Relaxed structures from a DFT study of these cases:
- MoO2Cl2 adsorbed on a full inhibitor layer of acetylacetone (enol) (bound by Hacac + OH* → C5H7O2* + H2O; 2.0 per nm²) on amorphous TiO2 with 4.1 OH per nm²
- the reaction O-H* + MoO2Cl2 → O-MoO2Cl* + HCl at a full inhibitor layer of acetylacetone (enol) (bound by Hacac + OH* → C5H7O2* + H2O; 2.0 per nm²) on amorphous TiO2 with 4.1 OH per nm²
- the reaction [C5H7O2]* + MoO2Cl2 → Cl* + [C5H7O2]MoO2Cl* at a full inhibitor layer of acetylacetone (enol) (bound by Hacac + OH* → C5H7O2* + H2O; 2.0 per nm²) on amorphous TiO2 with 4.1 OH per nm²
- MoO2Cl2 adsorbed on a full inhibitor layer of acetylacetone (enol) (bound by Hacac + OH* → C5H7O2* + H2O; 2.0 per nm²), less one molecule per cell, on amorphous TiO2 with 4.1 OH per nm²
- the reaction O-H* + MoO2Cl2 → O-MoO2Cl* + HCl at a full inhibitor layer of acetylacetone (enol) (bound by Hacac + OH* → C5H7O2* + H2O; 2.0 per nm²), less one molecule per cell, on amorphous TiO2 with 4.1 OH per nm²
- the reaction [C5H7O2]* + MoO2Cl2 → Cl* + [C5H7O2]MoO2Cl* at a full inhibitor layer of acetylacetone (enol) (bound by Hacac + OH* → C5H7O2* + H2O; 2.0 per nm²), less one molecule per cell, on amorphous TiO2 with 4.1 OH per nm²

They can include metastable forms and reference structures, such as a clean host or a free molecule. Learned potentials proposed many of the starting structures, and made any amorphous part.

A slab (C15Cl2H24MoO80Ti36), relaxed in r2SCAN+rVV10 with the first 47 atoms held:
158
Lattice="13 0 0 -6.5 11.2583 0 0 0 27.5" pbc="T T F"
O 7.145 3.862 6
O -3.152 5.491 6.403
O 4.19 3.112 6.476
O 3.922 0.177 6.751
Ti 8.773 4.061 6.781
O -2.293 8.465 6.923
O 9.6 2.466 7.042
Ti 5.65 3.967 7.069
Ti -2.344 6.75 7.476
Ti 3.905 1.723 7.724
O 5.365 5.664 7.66
Ti -2.189 10.043 7.885
O -0.652 6.258 7.987
Ti 9.406 1.253 8.396
O 8.118 4.448 8.43
O 4.618 8.38 8.356
O 4.009 11.092 8.418
O 5.609 2.754 8.466
O 7.615 0.843 8.588
O 2.293 1.978 8.579
O -0.467 9.516 8.633
O -3.709 9.711 8.83
Ti 5.281 6.845 9.042
O 4.681 0.531 9.054
O -3.212 6.684 9.059
O 7.301 7.459 9.077
O 1.489 4.777 9.332
O 6.505 10.214 9.357
Ti 4.756 9.804 9.48
Ti 6.247 1.338 9.596
Ti 8.244 5.801 9.605
Ti 0.101 5.889 9.558
Ti -5.105 9.102 9.731
O 9.809 2.031 9.945
O 3.756 6.204 9.909
Ti 1.299 1.832 10.098
Ti 0.307 9.35 10.187
O 2.165 9.78 10.227
O -0.526 1.768 10.281
O 6.402 5.481 10.282
O 0.693 7.411 10.531
Ti 2.87 4.807 10.566
O -1.097 5.112 10.661
O 4.293 3.589 10.766
O 5.373 8.192 10.752
O -0.17 11.157 10.923
O 1.778 0.325 10.963
O 6.804 2.551 11.11
Ti 10.977 1.436 11.209
O 8.89 5.044 11.158
O -1.4 9.004 11.232
O 1.81 3.086 11.335
O 4.401 10.736 11.266
Ti 5.822 4.22 11.406
O -4.42 8.868 11.469
Ti -2.454 4.979 11.829
Ti 2.668 10.142 11.961
O 10.698 3.09 12.147
O 1.944 5.511 12.101
O 8.84 0.767 12.162
O 4.674 5.573 12.275
Ti 1.512 7.301 12.292
O 3.121 8.106 12.282
Ti -2.808 8.643 12.308
Ti 5.055 7.495 12.355
O 0.935 9.343 12.406
O -2.464 6.812 12.482
Ti 2.118 0.041 12.742
Ti 7.537 1.861 12.735
Ti -0.711 10.434 12.664
O -2.677 10.655 12.759
O 6.82 6.998 12.952
O 11.809 1.198 13.168
Ti 1.845 3.378 13.2
O 6.217 3.865 13.335
O 5.498 8.97 13.43
O 6.433 0.671 13.558
O 2.145 1.625 13.55
O -5.654 10.405 13.742
O -2.143 4.829 13.765
Ti -1.488 3.044 13.89
O 0.567 6.903 13.926
O -1.153 9.063 13.874
O 3.439 10.319 13.865
Ti 5.284 10.778 13.932
O 0.247 3.641 13.967
O -3.814 8.223 14.023
Ti 7.302 8.369 13.968
Ti 4.704 4.969 14.068
H 0.325 5.971 14.054
O 8.379 2.728 14.15
O 3.193 4.024 14.242
Ti -2.924 6.508 14.364
O 4.366 6.759 14.41
O 8.509 5.632 14.758
H 7.585 0.42 14.997
Ti 7.403 4.281 14.952
O 1.431 9.037 15.218
Ti -0.319 8.246 15.314
O 10.765 2.634 15.468
O -1.686 6.976 15.528
O 8.344 0.46 15.613
O 5.826 5.061 15.574
O 6.757 7.972 15.745
Ti 2.853 9.908 15.662
O 5.026 11.017 15.72
Ti 9.093 2.162 16.027
Ti 4.963 7.109 16.124
O 4.018 8.566 16.272
O 7.943 3.449 16.51
O -0.925 9.645 16.513
H 5.517 10.621 16.488
O -4.002 9.368 16.649
H 2.84 3.288 16.823
O 3.625 5.95 16.981
O 0.361 7.358 17.035
O 8.817 6.751 17.18
Mo 8.003 8.227 17.373
H 1.711 4.43 17.523
O 2.59 10.293 17.611
C 2.663 3.929 17.694
C 3.768 4.931 17.742
O 9.629 1.652 17.759
C -1.094 9.707 17.785
H -2.681 11.1 17.793
O 6.06 6.678 17.865
H 5.421 0.552 17.979
C -0.014 7.551 18.229
Cl 6.233 9.81 18.165
C -1.712 10.971 18.28
C 4.896 4.731 18.534
H 2.627 3.302 18.583
C 5.99 5.599 18.57
H 3.136 8.097 18.693
C -0.724 8.687 18.651
H 8.016 5.109 18.796
C 3.074 10.217 18.773
C 10.108 1.363 18.915
H -0.215 5.588 18.977
H -1.351 2.794 19.065
H 1.41 6.246 19.129
H 4.933 3.849 19.156
C 0.351 6.49 19.222
C 7.15 5.277 19.443
C 3.086 8.882 19.447
H -1.84 10.969 19.36
C 10.055 0.094 19.459
C 10.764 2.497 19.634
Cl -4.333 8.421 19.628
H 10.093 3.358 19.652
H -0.969 8.787 19.698
H 6.962 4.393 20.048
H 2.146 8.769 19.998
H 7.396 6.131 20.076
H 3.914 8.794 20.148
H 0.124 6.782 20.245
H 3.99 11.204 20.438
H 11.06 2.229 20.646

A slab (C15Cl2H24MoO80Ti36), relaxed in r2SCAN+rVV10 with the first 47 atoms held:
158
Lattice="13 0 0 -6.5 11.2583 0 0 0 27.5" pbc="T T F"
O 7.145 3.862 6
O -3.152 5.491 6.403
O 4.19 3.112 6.476
O 3.922 0.177 6.751
Ti 8.773 4.061 6.781
O -2.293 8.465 6.923
O 9.6 2.466 7.042
Ti 5.65 3.967 7.069
Ti -2.344 6.75 7.476
Ti 3.905 1.723 7.724
O 5.365 5.664 7.66
Ti -2.189 10.043 7.885
O -0.652 6.258 7.987
Ti 9.406 1.253 8.396
O 8.118 4.448 8.43
O 4.618 8.38 8.356
O 4.009 11.092 8.418
O 5.609 2.754 8.466
O 7.615 0.843 8.588
O 2.293 1.978 8.579
O -0.467 9.516 8.633
O -3.709 9.711 8.83
Ti 5.281 6.845 9.042
O 4.681 0.531 9.054
O -3.212 6.684 9.059
O 7.301 7.459 9.077
O 1.489 4.777 9.332
O 6.505 10.214 9.357
Ti 4.756 9.804 9.48
Ti 6.247 1.338 9.596
Ti 8.244 5.801 9.605
Ti 0.101 5.889 9.558
Ti -5.105 9.102 9.731
O 9.809 2.031 9.945
O 3.756 6.204 9.909
Ti 1.299 1.832 10.098
Ti 0.307 9.35 10.187
O 2.165 9.78 10.227
O -0.526 1.768 10.281
O 6.402 5.481 10.282
O 0.693 7.411 10.531
Ti 2.87 4.807 10.566
O -1.097 5.112 10.661
O 4.293 3.589 10.766
O 5.373 8.192 10.752
O -0.17 11.157 10.923
O 1.778 0.325 10.963
O 6.806 2.551 11.107
Ti 10.977 1.437 11.21
O 8.89 5.042 11.158
O -1.396 9.001 11.233
O 1.809 3.087 11.334
O 4.401 10.737 11.268
Ti 5.824 4.218 11.404
O -4.416 8.871 11.468
Ti -2.454 4.977 11.828
Ti 2.669 10.141 11.963
O 10.698 3.09 12.146
O 1.946 5.512 12.102
O 8.839 0.767 12.163
O 4.678 5.574 12.274
Ti 1.514 7.301 12.29
O 3.122 8.11 12.283
Ti -2.806 8.643 12.308
Ti 5.059 7.496 12.356
O 0.936 9.346 12.408
O -2.466 6.812 12.481
Ti 2.119 0.037 12.74
Ti 7.538 1.864 12.735
Ti -0.708 10.437 12.663
O -2.672 10.657 12.755
O 6.821 7.001 12.953
O 11.807 1.199 13.172
Ti 1.845 3.374 13.2
O 6.224 3.863 13.33
O 5.498 8.97 13.437
O 2.144 1.621 13.548
O 6.433 0.675 13.558
O -5.653 10.404 13.744
O -2.145 4.829 13.767
Ti -1.488 3.045 13.893
O 0.558 6.901 13.916
O -1.153 9.068 13.882
O 3.439 10.32 13.869
Ti 5.282 10.779 13.938
O 0.247 3.641 13.967
H 0.313 5.969 14.036
O -3.815 8.225 14.023
Ti 7.301 8.371 13.975
Ti 4.707 4.968 14.065
O 8.384 2.728 14.151
O 3.196 4.02 14.235
Ti -2.928 6.507 14.363
O 4.367 6.755 14.412
O 8.506 5.637 14.759
H 7.586 0.423 14.998
Ti 7.405 4.28 14.95
O 1.422 9.043 15.222
Ti -0.324 8.238 15.314
O 10.767 2.635 15.472
O -1.694 6.976 15.533
O 8.344 0.461 15.616
O 5.827 5.051 15.572
Ti 2.848 9.907 15.666
O 5.029 11.02 15.725
O 6.756 7.968 15.751
Ti 9.095 2.162 16.028
Ti 4.958 7.108 16.127
O 4.01 8.562 16.273
O 7.944 3.449 16.509
H 5.517 10.622 16.495
O -0.918 9.589 16.568
O -4.003 9.356 16.658
H 2.934 3.218 16.806
O 3.627 5.937 16.972
O 0.4 7.292 16.996
O 8.804 6.739 17.2
H 1.742 4.362 17.395
Mo 7.996 8.22 17.382
C 2.69 3.886 17.64
O 2.594 10.295 17.616
C 3.773 4.909 17.721
O 9.622 1.655 17.764
C -1.09 9.594 17.841
O 6.049 6.674 17.869
H -2.653 11.017 17.871
H 5.453 0.417 18.183
C 0.031 7.438 18.197
Cl 6.223 9.805 18.165
C -1.712 10.833 18.393
H 2.613 3.288 18.547
C 4.891 4.721 18.529
C 5.98 5.595 18.574
H 3.246 8.11 18.708
C -0.704 8.542 18.662
H 7.998 5.08 18.806
C 3.077 10.222 18.779
C 10.097 1.372 18.922
H -0.036 5.43 18.853
H -1.432 2.879 19.055
H 4.931 3.835 19.146
H 1.521 6.212 19.094
C 0.442 6.363 19.158
C 10.054 0.101 19.465
C 7.137 5.276 19.452
C 3.086 8.888 19.454
H -1.891 10.758 19.463
C 10.725 2.517 19.649
Cl -4.351 8.422 19.639
H 10.009 3.34 19.717
H -0.947 8.598 19.713
H 2.098 8.73 19.901
H 6.938 4.407 20.076
H 7.398 6.138 20.066
H 0.16 6.591 20.184
H 3.842 8.833 20.235
H 3.985 11.215 20.445
H 11.07 2.238 20.642

A slab (C15ClH23MoO80Ti36), relaxed in r2SCAN+rVV10 with the first 47 atoms held:
156
Lattice="13 0 0 -6.5 11.2583 0 0 0 27.5" pbc="T T F"
O 7.145 3.862 6
O -3.152 5.491 6.403
O 4.19 3.112 6.476
O 3.922 0.177 6.751
Ti 8.773 4.061 6.781
O -2.293 8.465 6.923
O 9.6 2.466 7.042
Ti 5.65 3.967 7.069
Ti -2.344 6.75 7.476
Ti 3.905 1.723 7.724
O 5.365 5.664 7.66
Ti -2.189 10.043 7.885
O -0.652 6.258 7.987
Ti 9.406 1.253 8.396
O 8.118 4.448 8.43
O 4.618 8.38 8.356
O 4.009 11.092 8.418
O 5.609 2.754 8.466
O 7.615 0.843 8.588
O 2.293 1.978 8.579
O -0.467 9.516 8.633
O -3.709 9.711 8.83
Ti 5.281 6.845 9.042
O 4.681 0.531 9.054
O -3.212 6.684 9.059
O 7.301 7.459 9.077
O 1.489 4.777 9.332
O 6.505 10.214 9.357
Ti 4.756 9.804 9.48
Ti 6.247 1.338 9.596
Ti 8.244 5.801 9.605
Ti 0.101 5.889 9.558
Ti -5.105 9.102 9.731
O 9.809 2.031 9.945
O 3.756 6.204 9.909
Ti 1.299 1.832 10.098
Ti 0.307 9.35 10.187
O 2.165 9.78 10.227
O -0.526 1.768 10.281
O 6.402 5.481 10.282
O 0.693 7.411 10.531
Ti 2.87 4.807 10.566
O -1.097 5.112 10.661
O 4.293 3.589 10.766
O 5.373 8.192 10.752
O -0.17 11.157 10.923
O 1.778 0.325 10.963
O 6.809 2.548 11.107
Ti 10.978 1.449 11.221
O 8.881 5.062 11.168
O -1.407 9.012 11.247
O 1.814 3.083 11.336
O 4.392 10.744 11.261
Ti 5.831 4.211 11.393
O -4.442 8.859 11.505
Ti -2.458 5 11.832
Ti 2.661 10.178 11.965
O 10.707 3.116 12.125
O 1.947 5.506 12.1
O 8.841 0.8 12.167
O 3.12 8.087 12.247
O 4.681 5.553 12.278
Ti 1.515 7.304 12.283
Ti 5.023 7.492 12.342
Ti -2.803 8.658 12.33
O 0.934 9.343 12.406
O -2.45 6.833 12.499
Ti 2.113 0.05 12.739
Ti -0.699 10.446 12.672
Ti 7.543 1.899 12.753
O -2.673 10.665 12.776
O 6.833 6.971 12.901
O 11.745 1.229 13.203
Ti 1.829 3.38 13.198
O 6.265 3.86 13.326
O 5.471 8.914 13.45
O 6.45 0.695 13.56
O 2.088 1.629 13.565
O -5.678 10.396 13.666
O -2.214 4.824 13.766
Ti 7.319 8.385 13.822
O 3.369 10.241 13.827
Ti -1.495 3.044 13.885
O 0.228 3.686 13.944
O 0.618 6.921 13.948
O -1.123 9.091 13.904
Ti 4.716 4.922 14.045
Ti 5.227 10.767 13.98
H 0.375 5.993 14.096
O -3.806 8.239 14.066
O 8.429 2.771 14.159
O 3.216 3.975 14.233
Ti -2.893 6.518 14.395
O 4.296 6.701 14.417
H 7.646 0.396 15.025
Ti 7.45 4.315 14.974
O 8.545 5.696 14.975
Ti -0.234 8.275 15.316
O 1.455 9.095 15.3
O 10.801 2.685 15.507
O -1.633 6.964 15.513
O 8.411 0.472 15.627
O 5.839 5.057 15.558
O 6.736 7.984 15.664
Ti 2.971 9.948 15.688
O 4.882 10.902 15.657
Ti 9.127 2.188 16.019
Ti 4.928 7.04 16.093
O 4.026 8.49 16.362
O 7.944 3.446 16.524
O -0.965 9.544 16.601
O -4.611 9.966 16.677
H 3.233 3.135 16.975
O 0.454 7.285 16.99
O 3.748 5.842 17.112
Mo 7.733 8.512 17.217
O -3.943 7.503 17.45
O 9.719 1.679 17.746
O 2.688 10.298 17.669
H 2.05 4.121 17.806
O 6.192 6.767 17.766
H -0.853 2.67 17.921
C 3.064 3.731 17.88
C 4.05 4.851 17.861
C -1.054 9.563 17.879
H -2.715 10.875 17.967
H 5.349 0.393 18.18
C 0.178 7.463 18.208
C -1.738 10.766 18.443
C 6.252 5.729 18.536
C 10.659 1.334 18.55
C 5.236 4.779 18.594
H 8.311 5.335 18.646
H 3.178 3.086 18.749
C -0.551 8.561 18.699
C 3.405 10.257 18.709
C -1.336 2.393 18.863
H 0.188 5.474 18.929
H 3.634 8.159 18.863
H 1.753 6.276 18.994
C 10.716 0.074 19.12
H -1.842 3.287 19.235
H 5.394 3.916 19.224
C 0.685 6.42 19.16
C 7.492 5.551 19.338
Cl 7.035 9.208 19.307
C 3.365 8.995 19.513
H -1.849 10.71 19.524
H -0.588 2.056 19.577
H -0.707 8.642 19.765
H 2.331 8.833 19.829
H 7.745 6.476 19.857
H 4.94 11.159 19.901
H 7.396 4.732 20.046
H 0.499 6.676 20.201
H 4.019 9.026 20.381

A slab (C15H24O78Ti36), relaxed in r2SCAN+rVV10 with the first 47 atoms held:
153
Lattice="13 0 0 -6.5 11.2583 0 0 0 27.5" pbc="T T F"
O 7.145 3.862 6
O -3.152 5.491 6.403
O 4.19 3.112 6.476
O 3.922 0.177 6.751
Ti 8.773 4.061 6.781
O -2.293 8.465 6.923
O 9.6 2.466 7.042
Ti 5.65 3.967 7.069
Ti -2.344 6.75 7.476
Ti 3.905 1.723 7.724
O 5.365 5.664 7.66
Ti -2.189 10.043 7.885
O -0.652 6.258 7.987
Ti 9.406 1.253 8.396
O 8.118 4.448 8.43
O 4.618 8.38 8.356
O 4.009 11.092 8.418
O 5.609 2.754 8.466
O 7.615 0.843 8.588
O 2.293 1.978 8.579
O -0.467 9.516 8.633
O -3.709 9.711 8.83
Ti 5.281 6.845 9.042
O 4.681 0.531 9.054
O -3.212 6.684 9.059
O 7.301 7.459 9.077
O 1.489 4.777 9.332
O 6.505 10.214 9.357
Ti 4.756 9.804 9.48
Ti 6.247 1.338 9.596
Ti 8.244 5.801 9.605
Ti 0.101 5.889 9.558
Ti -5.105 9.102 9.731
O 9.809 2.031 9.945
O 3.756 6.204 9.909
Ti 1.299 1.832 10.098
Ti 0.307 9.35 10.187
O 2.165 9.78 10.227
O -0.526 1.768 10.281
O 6.402 5.481 10.282
O 0.693 7.411 10.531
Ti 2.87 4.807 10.566
O -1.097 5.112 10.661
O 4.293 3.589 10.766
O 5.373 8.192 10.752
O -0.17 11.157 10.923
O 1.778 0.325 10.963
O 6.792 2.561 11.131
Ti 10.986 1.425 11.194
O 8.903 5.045 11.161
O 1.8 3.085 11.345
O -1.391 8.979 11.251
O 4.39 10.731 11.256
Ti 5.804 4.241 11.436
O -4.377 8.798 11.445
Ti -2.45 4.965 11.841
Ti 2.68 10.125 11.945
O 10.696 3.067 12.137
O 1.925 5.531 12.091
O 8.838 0.742 12.18
O 4.625 5.59 12.271
Ti 1.512 7.309 12.295
O 3.113 8.146 12.283
Ti -2.8 8.594 12.337
Ti 5.066 7.503 12.358
O 0.934 9.351 12.411
O -2.453 6.768 12.535
Ti 2.172 0.076 12.735
Ti 7.55 1.861 12.738
Ti -0.709 10.428 12.654
O -2.657 10.631 12.759
O 6.775 6.948 13.005
O 11.941 1.195 13.071
Ti 1.842 3.378 13.22
O 5.534 9.053 13.3
O 6.181 3.93 13.368
O 6.402 0.681 13.544
O 2.197 1.643 13.589
O -5.537 10.37 13.693
O -2.193 4.763 13.805
Ti -1.492 2.993 13.864
O 0.576 6.91 13.946
O -1.159 9.041 13.886
Ti 5.437 10.81 13.885
O 0.243 3.626 13.995
Ti 7.289 8.353 14.001
O 3.509 10.432 13.976
O 8.375 2.747 14.131
Ti 4.657 5.085 14.1
H 0.358 5.973 14.076
O -3.814 8.155 14.072
O 3.169 4.085 14.242
Ti -2.952 6.446 14.436
O 4.3 6.889 14.379
H 7.345 0.461 15.001
Ti 7.318 4.279 14.991
O 8.58 5.566 15.08
O 1.396 9.089 15.207
O 10.704 2.315 15.307
Ti -0.34 8.225 15.304
O 5.799 5.17 15.575
O -1.675 6.936 15.574
O 6.548 8.101 15.623
Ti 2.775 10.052 15.608
O 8.078 0.45 15.657
O 5.66 10.953 15.673
Ti 9.015 2.098 16.034
H 6.048 10.138 16.036
Ti 4.886 7.327 16.103
O 7.58 3.174 16.418
O 3.9 8.802 16.424
O -0.927 9.702 16.482
H 2.353 3.433 16.597
O 3.392 6.009 16.662
H 5.92 1.019 17.117
O 0.451 7.482 17.088
O 9.819 0.432 17.194
H 1.317 4.716 17.199
C 2.209 4.131 17.428
C 3.396 5.04 17.48
C -0.348 10.204 17.506
O 9.791 3.132 17.569
C 5.682 0.306 17.911
O 5.602 6.795 17.873
H 4.595 0.293 18.017
H -1.2 4.777 17.974
C 10.718 0.47 18.123
C 0.904 8.16 18.053
H 5.327 9.903 18.125
C 0.631 9.532 18.238
C 10.824 2.925 18.276
H 2.079 3.561 18.348
C 4.451 4.801 18.373
C 5.517 5.683 18.509
C 11.293 1.648 18.589
H 2.786 7.438 18.685
H 6.143 0.643 18.837
C -1.511 4.152 18.817
H 7.494 5.039 18.777
C 4.621 10.439 18.761
H 3.755 9.787 18.865
H 4.426 3.913 18.99
C 1.759 7.452 19.06
H 1.04 10.022 19.111
H 1.434 6.418 19.164
H 12.095 1.56 19.308
H -0.651 3.919 19.441
H -2.236 4.738 19.385
C 6.664 5.369 19.413
H 5.083 10.615 19.73
H 6.987 6.266 19.94
H 1.747 7.951 20.029
H 6.43 4.573 20.117

A slab (C15Cl2H24MoO80Ti36), relaxed in r2SCAN+rVV10 with the first 47 atoms held:
158
Lattice="13 0 0 -6.5 11.2583 0 0 0 27.5" pbc="T T F"
O 7.145 3.862 6
O -3.152 5.491 6.403
O 4.19 3.112 6.476
O 3.922 0.177 6.751
Ti 8.773 4.061 6.781
O -2.293 8.465 6.923
O 9.6 2.466 7.042
Ti 5.65 3.967 7.069
Ti -2.344 6.75 7.476
Ti 3.905 1.723 7.724
O 5.365 5.664 7.66
Ti -2.189 10.043 7.885
O -0.652 6.258 7.987
Ti 9.406 1.253 8.396
O 8.118 4.448 8.43
O 4.618 8.38 8.356
O 4.009 11.092 8.418
O 5.609 2.754 8.466
O 7.615 0.843 8.588
O 2.293 1.978 8.579
O -0.467 9.516 8.633
O -3.709 9.711 8.83
Ti 5.281 6.845 9.042
O 4.681 0.531 9.054
O -3.212 6.684 9.059
O 7.301 7.459 9.077
O 1.489 4.777 9.332
O 6.505 10.214 9.357
Ti 4.756 9.804 9.48
Ti 6.247 1.338 9.596
Ti 8.244 5.801 9.605
Ti 0.101 5.889 9.558
Ti -5.105 9.102 9.731
O 9.809 2.031 9.945
O 3.756 6.204 9.909
Ti 1.299 1.832 10.098
Ti 0.307 9.35 10.187
O 2.165 9.78 10.227
O -0.526 1.768 10.281
O 6.402 5.481 10.282
O 0.693 7.411 10.531
Ti 2.87 4.807 10.566
O -1.097 5.112 10.661
O 4.293 3.589 10.766
O 5.373 8.192 10.752
O -0.17 11.157 10.923
O 1.778 0.325 10.963
Ti 10.988 1.422 11.192
O 6.774 2.553 11.172
O 8.9 5.04 11.159
O -1.397 8.979 11.211
O 1.8 3.083 11.345
O 4.385 10.739 11.253
Ti 5.799 4.249 11.442
O -4.375 8.789 11.437
Ti -2.453 4.958 11.836
Ti 2.676 10.119 11.947
O 10.675 3.057 12.149
O 1.917 5.528 12.087
O 8.818 0.747 12.213
O 4.612 5.578 12.283
Ti 1.508 7.306 12.302
O 3.111 8.15 12.283
Ti -2.784 8.59 12.315
Ti 5.067 7.493 12.358
O 0.935 9.354 12.405
O -2.439 6.759 12.518
Ti -0.714 10.424 12.644
Ti 2.182 0.083 12.729
O -2.651 10.636 12.737
Ti 7.527 1.845 12.783
O 6.782 6.939 12.981
O 11.941 1.199 13.072
Ti 1.826 3.378 13.22
O 5.545 9.043 13.299
O 6.191 3.973 13.39
O 6.38 0.663 13.563
O 2.189 1.646 13.593
O -5.523 10.357 13.662
O -2.208 4.751 13.802
O -1.176 8.991 13.802
Ti -1.508 2.986 13.867
Ti 5.467 10.802 13.871
O 0.218 3.618 13.994
O 0.592 6.923 13.955
Ti 7.306 8.341 13.977
O 3.525 10.433 13.959
Ti 4.623 5.111 14.13
H 0.335 5.995 14.074
O -3.8 8.157 14.053
O 3.148 4.089 14.234
O 8.273 2.697 14.274
Ti -2.933 6.46 14.411
O 4.318 6.906 14.357
Ti 7.294 4.34 14.974
O 8.553 5.586 15.008
H 7.327 0.422 15.093
O 1.384 9.072 15.226
O 10.643 2.304 15.305
Ti -0.365 8.293 15.305
O -1.656 6.924 15.537
O 5.799 5.198 15.61
O 6.593 8.074 15.61
Ti 2.787 10.041 15.575
O 5.746 10.964 15.642
O 8.096 0.41 15.701
H 6.103 10.155 16.048
Ti 9.021 2.054 16.098
Ti 4.927 7.348 16.111
O -1.141 9.849 16.203
O 3.937 8.833 16.355
O 7.563 3.267 16.539
O 3.407 6.041 16.553
H 2.127 3.804 16.814
H 5.173 1.092 16.982
O 10.015 0.443 17.083
H 1 5.119 17.108
H 3.636 0.265 17.202
O 0.139 7.755 17.212
C -1.164 10.286 17.414
C 1.857 4.586 17.528
C 4.656 0.343 17.588
O 9.78 3.196 17.569
C 3.004 5.537 17.648
C 10.935 0.563 17.968
H -1.294 4.956 17.965
O 5.358 7.086 17.992
O 8.023 5.43 18.112
C 10.882 3.031 18.225
H 4.585 9.686 18.17
C -0.023 8.327 18.332
C 11.454 1.79 18.417
Mo 7.531 3.854 18.493
H 1.587 4.138 18.482
C -0.63 9.583 18.482
H 4.651 0.676 18.622
C 4.951 10.591 18.64
H 6.042 10.595 18.65
Cl 7.716 1.367 18.704
O 5.88 3.954 18.789
C -1.539 4.28 18.791
C 3.591 5.816 18.885
C 4.77 6.545 18.996
H -0.69 1.734 19.075
H 0.992 6.702 19.281
H -0.653 4.087 19.391
H -2.297 4.783 19.395
H -0.691 10.014 19.471
C 0.443 7.598 19.556
H 4.622 10.624 19.683
H 3.203 5.334 19.77
H 6.516 6.534 20.191
H -0.422 7.325 20.167
H 1.076 8.245 20.165
C 5.451 6.736 20.31
Cl 8.448 3.863 20.641
H 5.352 7.781 20.615
H 5.034 6.095 21.083
